Relaxed surfaces of IrTe2 (P-3m1)

Miller indices refer to the conventional cell with roughly a = 3.9 Å, c = 5.5 Å. A slab's termination, or an adsorbate's site, needn't be the most stable one. Unless it was free, the lattice is the bulk crystal's, which may come from another functional.

A (0001) slab (3 Ir and 6 Te atoms), relaxed in r2SCAN+D4:
9
Lattice="3.9452 0 0 -1.9726 3.4166 0 0 0 27.9158" pbc="T T F"
Te 1.973 1.139 7.134
Ir 0 0 8.537
Te 0 2.278 9.896
Te 1.973 1.139 12.591
Ir 0 0 13.958
Te 0 2.278 15.325
Te 1.973 1.139 18.02
Ir 0 0 19.379
Te 0 2.278 20.781
